Relaxed surfaces of Sr4Ir3O10 (P21/c)

Miller indices refer to the conventional cell with roughly a = 7.0 Å, b = 12.8 Å, c = 5.5 Å, beta = 111.8°. A slab's termination, or an adsorbate's site, needn't be the most stable one. Unless it was free, the lattice is the bulk crystal's, which may come from another functional.

A (100) slab (12 Ir, 40 O and 16 Sr atoms, net moment 3.5 μB), relaxed in r2SCAN:
68
Lattice="5.541 0 0 0 12.9281 0 0 0 28.8817" pbc="T T F"
O 5.305 8.604 7.677
O 2.534 10.788 7.677
Sr 2.625 8.265 7.923
Sr 5.396 11.128 7.923
Ir 5.38 8.342 9.608
Ir 2.61 11.051 9.608
O 4.195 6.661 9.676
O 1.409 7.045 9.7
O 3.647 9.369 9.749
O 0.877 10.023 9.749
O 4.179 12.347 9.7
O 1.425 12.731 9.676
Sr 0.151 1.784 10.78
O 3.1 2.099 10.754
O 0.329 4.365 10.754
Sr 2.922 4.68 10.78
Ir 2.851 0.078 11.094
Ir 0.081 6.386 11.094
Sr 2.764 8.208 11.702
O 5.453 8.332 11.716
O 2.682 11.061 11.716
Sr 5.535 11.184 11.702
O 4.264 0.324 12.516
O 1.556 0.677 12.539
O 4.326 5.787 12.539
O 1.493 6.14 12.516
Ir 3.122 1.973 12.858
Ir 0.351 4.491 12.858
O 4.93 2.806 13.032
O 2.159 3.658 13.032
O 2.879 8.062 14.123
O 0.109 11.331 14.123
Sr 0.127 7.578 14.251
Sr 2.897 11.814 14.251
Sr 0.249 1.114 14.63
Sr 3.019 5.35 14.63
O 3.037 1.597 14.759
O 0.267 4.867 14.759
O 0.986 9.27 15.85
O 3.757 10.122 15.85
Ir 2.794 8.437 16.024
Ir 0.024 10.955 16.024
O 4.36 7.141 16.342
O 1.59 12.251 16.342
O 1.652 6.788 16.366
O 4.423 12.605 16.366
Sr 3.152 1.744 17.18
O 0.463 1.867 17.165
O 3.234 4.597 17.165
Sr 0.382 4.72 17.18
Ir 3.065 6.542 17.787
Ir 0.294 12.85 17.787
Sr 0.224 8.248 18.102
O 2.816 8.563 18.128
O 0.046 10.829 18.128
Sr 2.994 11.144 18.102
O 2.269 2.905 19.133
O 5.039 3.559 19.133
O 1.721 0.197 19.206
O 4.508 0.581 19.182
O 1.737 5.883 19.182
O 4.491 6.267 19.206
Ir 0.536 1.877 19.274
Ir 3.306 4.587 19.274
Sr 3.291 1.8 20.959
Sr 0.52 4.664 20.959
O 0.611 2.14 21.205
O 3.382 4.324 21.205

A (100) slab (18 Ir, 60 O and 24 Sr atoms, net moment 5.3 μB), relaxed in r2SCAN:
102
Lattice="5.541 0 0 0 12.9281 0 0 0 35.3258" pbc="T T F"
O 5.338 8.602 7.67
O 2.568 10.79 7.67
Sr 2.637 8.263 7.921
Sr 5.408 11.129 7.921
Ir 5.404 8.348 9.603
Ir 2.633 11.044 9.603
O 4.226 6.666 9.663
O 1.432 7.047 9.721
O 3.665 9.361 9.742
O 0.895 10.032 9.742
O 4.203 12.346 9.721
O 1.456 12.727 9.663
O 3.089 2.072 10.747
O 0.318 4.392 10.747
Sr 0.149 1.758 10.753
Sr 2.92 4.706 10.753
Ir 2.857 0.061 11.107
Ir 0.087 6.403 11.107
Sr 2.78 8.219 11.716
O 5.464 8.352 11.713
O 2.694 11.041 11.713
Sr 0.01 11.173 11.716
O 1.541 0.658 12.535
O 4.312 5.806 12.535
O 4.243 0.298 12.566
O 1.472 6.166 12.566
Ir 3.102 1.97 12.838
Ir 0.331 4.494 12.838
O 4.912 2.795 12.927
O 2.141 3.669 12.927
O 2.884 8.217 14.12
O 0.113 11.175 14.12
Sr 0.145 7.691 14.263
Sr 2.915 11.702 14.263
Sr 0.257 1.212 14.602
Sr 3.027 5.252 14.602
O 2.985 1.744 14.744
O 0.215 4.72 14.744
Ir 2.822 8.402 16.043
O 1.024 9.292 15.986
O 3.795 10.101 15.986
Ir 0.051 10.99 16.043
O 1.654 6.715 16.202
O 4.424 12.677 16.202
O 4.366 7.058 16.267
O 1.596 12.334 16.267
O 0.418 1.993 17.143
O 3.189 4.471 17.143
Sr 3.074 1.782 17.18
Sr 0.303 4.683 17.18
Ir 0.25 0 17.663
Ir 3.021 6.464 17.663
Sr 0.197 8.246 18.145
Sr 2.968 11.147 18.145
O 2.852 8.457 18.182
O 0.082 10.935 18.182
O 1.617 0.251 19.124
O 4.445 0.594 19.058
O 1.675 5.87 19.058
O 4.387 6.213 19.124
Ir 0.449 1.938 19.283
O 2.246 2.827 19.34
O 5.017 3.637 19.34
Ir 3.219 4.526 19.283
O 0.286 8.208 20.582
O 3.056 11.184 20.582
Sr 3.014 7.676 20.723
Sr 0.243 11.716 20.723
Sr 3.126 1.227 21.062
Sr 0.355 5.237 21.062
O 0.387 1.753 21.206
O 3.158 4.711 21.206
O 3.9 9.259 22.399
O 1.13 10.133 22.399
Ir 0.169 8.434 22.488
Ir 2.939 10.958 22.488
O 4.569 6.762 22.76
O 1.73 7.122 22.79
O 4.5 12.27 22.79
O 1.798 12.63 22.76
Sr 0.49 1.755 23.61
O 3.347 1.888 23.612
O 0.577 4.577 23.612
Sr 3.261 4.709 23.61
Ir 0.413 6.525 24.219
Ir 3.184 12.867 24.219
Sr 3.122 8.222 24.573
O 0.182 8.536 24.578
O 2.953 10.856 24.578
Sr 0.351 11.17 24.573
O 1.838 0.583 25.605
O 5.146 2.897 25.584
O 2.376 3.568 25.584
O 4.609 5.882 25.605
O 4.585 0.202 25.663
Ir 3.408 1.884 25.722
Ir 0.637 4.58 25.722
O 1.815 6.262 25.663
Sr 0.634 1.799 27.405
Sr 3.404 4.665 27.405
O 3.473 2.138 27.655
O 0.703 4.326 27.655

A (011) slab (18 Ir, 60 O and 24 Sr atoms, net moment 5.2 μB), relaxed in r2SCAN:
102
Lattice="6.9659 0 0 2.1043 13.9072 0 0 0 29.1061" pbc="T T F"
O 3.478 3.711 6.772
O 4.972 5.601 8.146
Sr 6.646 7.672 8.243
O 6.133 12.93 8.184
Sr 6.239 0.69 8.296
Ir 4.314 3.622 8.28
O 1.85 8.615 8.256
O 3.969 1.71 8.577
Sr 4.149 11.341 8.561
O 1.808 11.682 8.751
O 6.397 10.112 9.026
O 1.51 0.172 9.173
O 6.208 3.178 9.249
O 7.826 5.813 9.357
Sr 3.095 6.937 9.53
Ir 3.363 0.196 9.7
Ir 8.408 9.882 9.681
Ir 7.015 11.955 9.699
Ir 5.937 5.084 9.831
O 4.149 4.319 10.23
O 3.301 9.57 10.284
O 7.458 13.841 10.425
Sr 1.753 3.387 10.465
O 5.451 6.986 10.482
O 5.201 12.273 10.639
O 7.709 8.48 10.942
O 3.049 1.409 11.222
Ir 7.373 6.562 11.232
O 7.968 11.134 11.294
Sr 5.445 9.465 11.432
Sr 2.795 13.019 11.508
O 6.872 4.601 11.598
Sr 5.326 2.454 11.69
O 2.206 6.394 11.941
O 0.565 1.763 12.406
O 2.897 3.622 12.787
Sr 4.385 5.83 12.811
Sr 2.038 9.276 12.919
Sr 6.423 12.578 12.936
O 3.952 11.001 12.958
Ir 2.393 1.636 13.111
O 6.62 6.811 13.069
O 4.231 13.624 13.4
O 4.341 8.328 13.736
O 6.7 9.906 13.684
O 4.339 1.317 13.871
O 8.606 12.563 13.898
Sr 0.986 4.967 14.046
O 5.638 3.965 14.115
Ir 6.287 8.055 14.544
Ir 3.809 3.175 14.553
Ir 4.862 10.129 14.553
Ir 3.436 12.203 14.562
O 1.981 2.385 14.991
Sr 6.633 1.383 15.06
O 3.28 5.033 15.235
O 8.083 7.695 15.208
O 3.024 10.352 15.422
O 5.382 11.929 15.37
O 5.493 6.633 15.706
Ir 5.226 4.714 15.995
O 3.104 13.446 16.038
O 5.771 9.256 16.148
Sr 3.301 7.679 16.17
Sr 7.685 10.982 16.187
Sr 3.234 0.52 16.295
O 4.722 2.728 16.319
O 7.054 4.587 16.7
O 7.517 13.863 17.165
Sr 2.293 3.896 17.417
O 0.747 1.749 17.509
Sr 6.928 7.239 17.598
Sr 4.278 10.793 17.674
O 1.756 9.124 17.812
O 4.57 4.942 17.884
Ir 2.35 13.696 17.874
O 2.015 11.778 18.164
O 4.523 7.984 18.467
Sr 5.866 2.964 18.641
O 4.272 13.271 18.624
O 2.265 6.417 18.681
O 6.422 10.688 18.822
O 3.47 2.031 18.876
Ir 1.682 1.266 19.275
Ir 4.256 6.154 19.406
Ir 2.709 8.302 19.407
Ir 8.281 10.375 19.426
Sr 6.629 13.321 19.577
O 6.759 0.537 19.749
O 1.411 3.172 19.857
O 6.109 6.179 19.933
O 3.327 10.146 20.08
O 7.915 8.576 20.356
O 3.65 4.64 20.529
Sr 5.575 8.917 20.545
Ir 3.305 2.729 20.826
Sr 1.38 5.66 20.81
O 3.59 7.327 20.922
O 7.873 11.642 20.85
Sr 3.077 12.586 20.863
O 2.647 0.749 20.96
O 4.141 2.639 22.334

A (120) slab (18 Ir, 60 O and 24 Sr atoms, net moment 4.7 μB), relaxed in r2SCAN with the first 34 atoms held:
102
Lattice="5.541 0 0 0.2501 18.2549 0 0 0 28.6454" pbc="T T F"
Ir 0.529 17.965 12.264
O 3.28 14.676 12.558
Sr 0.427 14.494 12.703
O 2.321 17.299 12.822
O 4.397 3.948 12.931
Sr 0.27 10.252 12.955
O 1.734 3.59 13.06
Sr 3.001 1.329 13.16
O 2.886 6.289 13.301
O 3.032 9.727 13.263
O 1.859 12.389 13.387
O 5.092 16.714 13.404
Sr 0.198 6.144 13.482
O 0.239 1.019 13.684
O 4.522 12.259 13.745
Ir 3.299 16.154 14.069
Ir 3.021 4.521 14.323
Ir 3.146 13.649 14.323
Ir 2.992 11.143 14.576
O 1.77 15.038 14.9
O 0.261 8.024 14.962
Sr 0.302 2.899 15.163
O 1.199 10.583 15.241
O 3.155 2.753 15.344
O 4.432 14.908 15.258
O 3.259 17.57 15.382
Sr 3.04 7.713 15.486
O 4.307 5.453 15.585
O 1.645 5.095 15.714
Sr 0.48 17.045 15.691
O 3.97 9.999 15.823
Sr 0.323 12.803 15.943
O 3.011 12.622 16.087
Ir 0.222 9.332 16.382
O 1.893 12.274 7.651
O 5.079 12.955 7.88
O 0.391 10.104 8.003
Sr 3.099 9.872 8.253
Ir 3.33 13.233 8.255
O 5.556 5.27 8.741
Sr 2.879 5.583 8.71
Sr 0.623 15.231 8.729
O 4.71 17.348 8.73
O 1.895 17.526 8.819
O 0.043 1.628 8.887
O 4.404 7.933 8.949
Sr 2.972 1.367 9.08
Ir 0.583 11.767 9.128
O 1.657 7.705 9.162
O 3.023 14.544 9.487
Ir 0.309 9.137 9.719
Ir 0.434 18.213 9.811
Ir 0.097 6.692 10.002
O 4.671 10.713 10.209
O 2.902 3.548 10.252
O 1.739 10.446 10.325
O 0.567 13.249 10.439
Sr 3.315 16.563 10.743
Sr 0.163 3.249 10.802
O 3.89 6.094 10.767
O 0.516 16.387 10.891
O 1.401 0.975 11.103
O 4.278 0.597 11.164
O 1.12 5.535 11.216
Sr 3.122 12.454 11.219
Sr 2.931 8.204 11.435
O 0.189 8.153 11.558
Ir 2.88 4.784 11.828
Ir 3.161 4.258 16.817
O 0.311 0.89 17.088
Sr 3.11 0.839 17.21
O 4.922 3.508 17.43
Sr 3.169 14.844 17.426
O 4.64 8.068 17.543
O 1.764 8.446 17.481
Sr 0.337 5.793 17.843
O 0.234 10.911 17.755
O 2.151 2.948 17.878
Sr 2.976 10.735 17.903
O 5.724 14.048 18.206
O 4.552 16.851 18.32
O 3.14 5.494 18.394
O 1.62 16.585 18.436
Ir 0.404 2.35 18.643
Ir 0.316 9.084 18.834
Ir 0.441 18.16 18.926
O 3.268 12.753 19.159
O 4.384 1.337 19.484
Ir 5.708 15.531 19.517
Sr 3.069 7.676 19.565
O 1.637 1.109 19.697
O 0.457 7.414 19.759
O 4.396 9.771 19.826
Sr 3.162 3.46 19.936
O 0.485 3.773 19.904
O 1.582 9.949 19.915
Sr 5.669 12.066 19.917
Ir 2.961 14.064 20.39
Sr 3.193 17.425 20.393
O 0.36 17.194 20.643
O 1.212 14.342 20.766
O 4.399 15.024 20.994

A (11-1) slab (18 Ir, 60 O and 24 Sr atoms, net moment 5.6 μB), relaxed in r2SCAN:
102
Lattice="7.0647 0 0 -2.271 13.881 0 0 0 29.0186" pbc="T T F"
O 0.274 12.072 7.007
O 3.999 3.622 7.92
O 0.71 0.289 7.968
Sr 6.142 2.543 8.085
O -0.458 8.139 8.232
Sr 1.584 6.517 8.443
Sr 4.378 9.54 8.477
Ir -0.636 12.318 8.452
O 4.003 6.692 8.606
O -0.773 5.079 8.892
O 4.988 0.625 9.293
O 2.192 8.867 9.343
Sr 2.714 1.872 9.366
Ir 4.253 4.819 9.38
O 4.517 11.99 9.407
Ir 5.744 6.92 9.622
O 0.142 10.873 9.616
Ir 6.949 0.079 9.774
O 2.341 4.601 9.838
Ir 0.315 8.921 9.956
O 0.308 2.068 10.201
O -0.572 13.373 10.249
O 4.433 3.208 10.515
O 0.457 6.966 10.597
O 5.354 8.762 10.573
Sr 1.982 12.351 10.561
Ir 5.469 1.595 11.068
O 4.78 5.874 11.065
Sr 0.364 4.492 11.261
Sr 3.131 7.997 11.626
Sr -1.558 11.242 11.687
O 4.013 13.705 11.709
O 3.758 1.074 11.826
O 0.942 9.212 11.833
O 3.247 10.645 12.395
O 5.982 2.767 12.524
Sr 1.505 0.783 12.64
O 0.636 12.185 12.585
Sr 3.967 4.295 12.86
O 1.874 6.222 12.967
Sr -0.418 7.561 13.052
Ir 1.496 10.437 13.25
O 1.559 3.366 13.497
O -0.779 5.077 13.812
O 4.425 7.435 13.915
Sr 2.794 13.845 13.934
O -0.409 10.082 14.087
O -1.949 12.47 14.119
Ir -0.389 3.106 14.339
O 2.226 8.988 14.411
Ir 1.136 5.1 14.509
Ir 0 12.041 14.509
O 0.045 1.212 14.608
Ir 2.66 7.094 14.679
O 2.68 0.119 14.932
O 1.949 11.612 14.9
O 4.911 2.766 15.103
Sr 4.271 10.236 15.084
O 3.05 5.123 15.206
O 0.712 6.835 15.521
Ir -1.496 13.644 15.768
Sr 2.689 2.639 15.967
O 0.397 3.978 16.052
Sr 5.368 5.906 16.159
Sr 0.766 9.417 16.379
O -0.636 11.896 16.433
O 3.354 7.434 16.495
O 3.818 13.437 16.623
O 1.329 0.988 17.185
O -1.487 9.126 17.192
O 3.052 10.377 17.31
Sr 1.558 12.839 17.331
Sr 6.204 2.203 17.392
Sr 1.907 5.708 17.758
O 4.556 4.326 17.953
Ir 3.867 8.606 17.951
O 3.982 1.438 18.446
O 1.814 3.234 18.422
O 4.902 6.992 18.503
Sr 5.083 11.73 18.457
O 1.963 8.132 18.818
O 0.572 10.708 18.769
Ir 1.957 1.279 19.063
O -0.07 5.6 19.181
Ir 2.387 10.122 19.244
Ir 3.592 3.281 19.397
O -0.142 13.208 19.403
Ir 5.083 5.382 19.639
O 2.548 12.091 19.612
O 0.079 1.333 19.676
Sr -0.443 8.328 19.652
O 4.348 9.575 19.726
O 3.044 5.122 20.127
O 5.333 3.508 20.413
Sr 4.958 0.66 20.541
Sr 0.687 3.684 20.576
Ir 0.636 11.763 20.567
O 2.729 2.061 20.787
Sr 3.193 7.658 20.934
O 5.337 6.578 21.098
O 1.561 9.912 21.05
O -0.274 12.009 22.012

A (11-1) slab (30 Ir, 100 O and 40 Sr atoms, net moment 9.4 μB), relaxed in r2SCAN:
170
Lattice="7.0647 0 0 -2.271 13.881 0 0 0 38.4331" pbc="T T F"
O 0.296 12.051 7.021
O 4.002 3.628 7.9
O 0.721 0.267 7.962
Sr 6.139 2.536 8.075
O -0.447 8.143 8.242
Sr 1.587 6.52 8.448
Sr 4.383 9.532 8.485
Ir -0.623 12.301 8.46
O 4.007 6.695 8.601
O -0.771 5.083 8.879
O 4.993 0.609 9.28
Sr 2.718 1.864 9.347
Ir 4.256 4.818 9.365
O 2.199 8.865 9.365
O 4.521 11.973 9.414
Ir 5.747 6.92 9.624
O 0.149 10.864 9.636
Ir 6.953 0.063 9.765
O 2.345 4.593 9.831
Ir 0.319 8.915 9.975
O 0.313 2.056 10.182
O -0.567 13.363 10.25
O 4.447 3.197 10.483
O 0.455 6.957 10.605
O 5.357 8.757 10.588
Sr 1.986 12.339 10.568
Ir 5.475 1.585 11.051
O 4.778 5.871 11.058
Sr 0.359 4.483 11.241
Sr 3.133 8.009 11.64
Sr -1.559 11.228 11.709
O 4.01 13.694 11.698
O 3.764 1.072 11.81
O 0.943 9.202 11.862
O 3.253 10.613 12.447
O 5.975 2.765 12.505
Sr 1.522 0.766 12.609
O 0.652 12.17 12.597
Sr 3.965 4.278 12.821
O 1.882 6.281 12.971
Sr -0.429 7.564 13.056
Ir 1.494 10.421 13.292
O 1.556 3.376 13.444
O -0.794 5.071 13.816
Sr 2.791 13.859 13.928
O 4.426 7.466 13.985
O -0.426 10.082 14.108
O -1.948 12.461 14.099
Ir -0.376 3.095 14.312
O 0.069 1.209 14.543
Ir 1.142 5.104 14.467
O 2.194 8.991 14.504
Ir -0.008 12.038 14.518
Ir 2.659 7.097 14.719
O 2.681 0.12 14.939
O 1.943 11.625 14.909
O 4.948 2.752 15.095
O 3.062 5.115 15.104
Sr 4.241 10.262 15.133
O 0.707 6.821 15.5
Ir -1.515 13.657 15.735
Sr 2.737 2.657 15.978
O 0.439 3.96 16.004
Sr 5.379 5.965 16.145
O -0.692 11.895 16.429
Sr 0.667 9.383 16.458
O 3.808 13.409 16.536
O 3.318 7.31 16.598
O 1.216 1.048 17.143
O 5.526 8.814 17.224
O 2.963 10.327 17.302
Sr 1.61 12.829 17.264
Sr 6.212 2.387 17.527
O 4.095 4.465 17.723
Sr 1.783 5.702 17.721
Ir 3.786 8.572 18.016
O 3.822 1.54 18.192
O 1.462 3.237 18.641
Sr 5.085 11.986 18.592
O -0.413 5.637 18.677
O 1.85 8.243 18.794
O 0.33 10.613 18.805
Ir 1.892 1.252 18.999
Ir 3.407 3.26 19.217
Ir 2.271 10.2 19.217
O 0.086 13.242 19.181
O 4.456 7.159 19.252
Ir 4.921 5.268 19.434
O 4.212 9.788 19.629
O 2.692 12.158 19.639
O 0.161 0.883 19.756
O 5.351 3.283 19.792
Sr -0.542 8.415 19.841
O 2.991 4.98 20.241
Ir 0.756 11.829 20.417
Sr 5.03 0.817 20.712
O 2.718 2.055 20.71
Sr 0.601 4.133 20.906
O 1.579 10.074 21.131
Sr 2.932 7.572 21.169
O -0.984 11.587 21.209
O 5.598 5.472 21.29
O 1.224 13.091 21.836
O 0.734 6.991 21.897
O 5.234 8.506 22.004
Sr 3.875 11.017 21.975
Sr 1.434 0.555 22.288
O 6.374 2.56 22.429
Sr 4.076 3.863 22.455
Ir -1.007 6.744 22.698
O 3.835 13.58 22.934
O 3.751 1.404 23.329
O 1.866 3.768 23.338
Sr 0.301 10.139 23.3
O 4.132 6.4 23.494
O 2.599 8.776 23.524
Ir 1.883 13.304 23.714
O -0.32 5.311 23.89
Ir 4.55 8.363 23.915
O 2.348 11.41 23.929
Ir 5.671 1.416 23.966
Ir 0.125 3.425 24.121
O -0.575 7.94 24.334
O 4.968 10.318 24.325
O 0.116 12.935 24.448
Sr 1.751 6.542 24.505
O 0.543 1.449 24.617
O 5.257 3.144 24.989
Ir 3.048 9.98 25.141
Sr -2.094 12.836 25.377
O 4.931 0.239 25.462
Sr 2.848 2.242 25.612
Sr 5.291 5.754 25.824
O 3.89 8.231 25.836
O 0.838 3.755 25.928
O 1.289 9.788 25.986
O 3.049 5.448 26.623
O 3.599 11.199 26.571
O 0.532 6.707 26.735
Sr -0.964 9.173 26.724
Sr 1.409 12.392 26.794
Sr 6.454 2.037 27.192
O 2.035 0.649 27.375
Ir 1.338 4.935 27.382
O -0.815 11.644 27.845
O 4.087 13.444 27.829
Sr 2.556 8.062 27.865
O 2.366 3.323 27.95
O 5.109 7.038 28.183
O -0.564 4.464 28.251
Ir 4.223 11.486 28.458
O 4.468 1.927 28.602
Ir -0.14 6.457 28.668
O 4.393 9.537 28.797
Ir -1.205 13.481 28.809
O 0.021 8.427 29.019
Ir 2.557 1.701 29.068
Sr 4.095 4.655 29.086
O 2.343 11.536 29.068
O 1.82 5.911 29.153
O 0.519 1.437 29.554
O 0.535 13.706 29.832
Sr 0.16 10.869 29.948
Sr 5.226 0 29.985
Ir 5.165 8.1 29.973
O 4.989 12.258 30.191
Sr 0.674 3.984 30.358
O 2.811 2.892 30.533
O -0.973 6.253 30.471
O 4.246 8.35 31.412

A (031) slab (24 Ir, 80 O and 32 Sr atoms, net moment 11.7 μB), relaxed in r2SCAN:
136
Lattice="6.9659 0 0 -0.6531 20.0899 0 0 0 29.0274" pbc="T T F"
O 5.848 0.816 7.795
O 4.48 3.134 8.144
Sr 2.166 4.589 8.137
O 0.416 15.475 8.333
Ir 6.417 2.607 8.351
O 1.716 12.91 8.445
O 1.281 2.206 8.541
O 4.172 5.97 8.572
Ir 5.187 19.33 8.695
O 6.787 4.613 8.753
O -0.472 18.112 8.783
O 5.367 10.158 9.184
Sr 6.276 7.363 9.367
Sr 1.695 17.403 9.401
Sr 4.006 12.602 9.472
Ir 1.146 14.327 9.543
O 3.067 15.246 9.524
Ir 4.979 4.414 9.589
O 3.756 18.685 9.715
Sr 3.31 1.57 9.799
O 1.626 6.479 9.911
O 6.372 13.538 9.914
O 4.037 8.049 10.13
Sr 0.525 11.27 10.051
Sr 5.327 16.147 10.149
O 3.11 4.164 10.446
Ir 3.467 6.221 10.476
O 5.756 2.841 10.568
O 2.762 10.413 10.589
Ir 4.515 9.779 10.859
O 2.06 13.184 11.012
O 5.444 5.743 11.133
O 0.597 15.781 11.065
O 1.565 19.4 11.269
Sr 6.858 0.623 11.356
Sr 0.715 4.499 11.51
O 6.432 9.093 11.477
O 5.081 11.636 11.535
Ir 2.516 15.088 11.512
Ir 3.532 18.78 11.744
O 4.525 0.724 11.91
O 1.868 2.023 11.864
O 5.365 18.079 12.047
O 4.315 14.627 12.112
O 2.786 16.948 12.082
O 3.024 6.567 12.378
Sr 6.515 13.685 12.524
Sr 1.806 8.722 12.601
Sr 4.319 3.442 12.679
O 0.81 11.399 12.847
Ir 2.762 0.476 12.854
O 4.157 9.557 12.922
Ir 5.961 10.472 12.926
Sr 0.558 17.61 13.065
Sr 3.105 12.344 13.23
Sr 5.331 7.281 13.256
O 1.765 14.469 13.275
O 6.499 2.808 13.432
O 2.091 4.09 13.522
O 0.547 6.338 13.644
O 3.09 19.025 13.749
O 0.93 0.228 13.783
Ir 1.349 2.263 13.871
Sr 4.147 16.597 14.138
Ir 2.361 5.909 14.174
O -0.054 9.276 14.257
O 5.402 11.84 14.346
O 3.303 1.656 14.444
O 6.42 15.455 14.584
O 4.322 5.272 14.681
O 2.812 7.835 14.771
Sr 5.576 0.514 14.89
Ir 0.397 11.202 14.853
Ir 1.409 14.848 15.156
O 1.827 16.884 15.244
O 5.981 18.176 15.279
O 2.21 10.773 15.384
O 0.666 13.021 15.505
O 3.225 14.303 15.595
O 0.992 2.642 15.752
Sr 6.619 4.768 15.798
Sr 4.392 9.83 15.771
Sr 1.546 19.591 15.963
Ir 3.762 6.639 16.102
O 5.566 7.554 16.105
O 1.947 5.713 16.18
Ir -0.005 16.635 16.173
Sr 5.404 13.669 16.348
Sr 0.951 8.389 16.426
Sr 3.208 3.426 16.504
O -0.266 10.544 16.649
O 6.937 0.163 16.946
O 5.408 2.485 16.915
O 3.705 19.122 16.98
O 5.198 16.387 17.118
O 0.889 15.088 17.163
Ir 5.538 18.421 17.284
Ir 0.241 2.023 17.515
O 4.643 5.475 17.493
Sr 2.043 12.613 17.517
O 3.291 8.019 17.551
Sr 2.865 16.488 17.672
O 0.54 17.801 17.758
O 4.279 11.368 17.895
O 2.16 1.33 17.962
O 0.698 3.928 18.015
Ir 5.208 7.332 18.169
O -0.005 6.698 18.439
O 3.967 14.27 18.459
Ir 6.256 10.89 18.551
O -0.353 12.947 18.581
Sr 4.397 0.964 18.878
O 5.687 9.062 18.897
Sr 2.233 5.841 18.977
O 3.351 3.574 19.113
O 1.131 10.633 19.117
Sr 6.413 15.542 19.228
O 5.315 18.516 19.312
Ir 4.745 12.697 19.438
O 6.656 1.865 19.503
Ir 1.611 2.784 19.484
Sr 5.717 4.509 19.555
Sr 0.41 19.799 19.627
Sr 3.447 9.749 19.661
O 4.357 6.953 19.843
O 2.576 19.089 20.244
O 2.936 12.498 20.274
Ir 3.883 17.871 20.332
O 5.551 11.142 20.456
O 1.476 14.905 20.487
O 1.041 4.201 20.582
O 2.341 1.636 20.694
Ir 3.306 14.504 20.676
Sr 0.591 12.522 20.89
O 5.244 13.977 20.884
O 3.876 16.296 21.232

A (010) slab (6 Ir, 20 O and 8 Sr atoms, net moment 2 μB), relaxed in r2SCAN:
34
Lattice="5.541 0 0 -2.6454 6.444 0 0 0 27.5033" pbc="T T F"
O -1.896 4.656 7.656
O 0.259 2.877 8.225
O 2.513 0.317 8.639
Sr 5.414 0.298 8.604
Ir -0.25 4.593 8.61
Sr 2.632 3.011 9.195
O 1.374 5.011 10.007
O -1.244 5.126 10.259
Ir 2.786 0.07 10.581
O 4.167 1.575 10.704
O 1.464 1.547 11.105
Sr 0.152 3.493 12.042
Sr 2.967 6.038 12.281
Ir 3.007 1.674 12.443
O 3.012 3.609 12.551
O 0.339 6.016 12.578
O 4.803 1.638 13.363
O 2.033 1.638 14.141
O -2.432 6.016 14.925
O 0.242 3.609 14.952
Ir 0.237 1.674 15.061
Sr 0.196 6.038 15.222
Sr 2.922 3.493 15.461
O 4.234 1.547 16.398
O 1.397 1.575 16.8
Ir 0.016 0.07 16.922
O 1.527 5.126 17.245
O -1.397 5.011 17.496
Sr -0.138 3.011 18.308
Sr 2.643 0.298 18.899
O 5.284 0.317 18.864
Ir 2.52 4.593 18.893
O 3.03 2.877 19.278
O 0.874 4.656 19.847
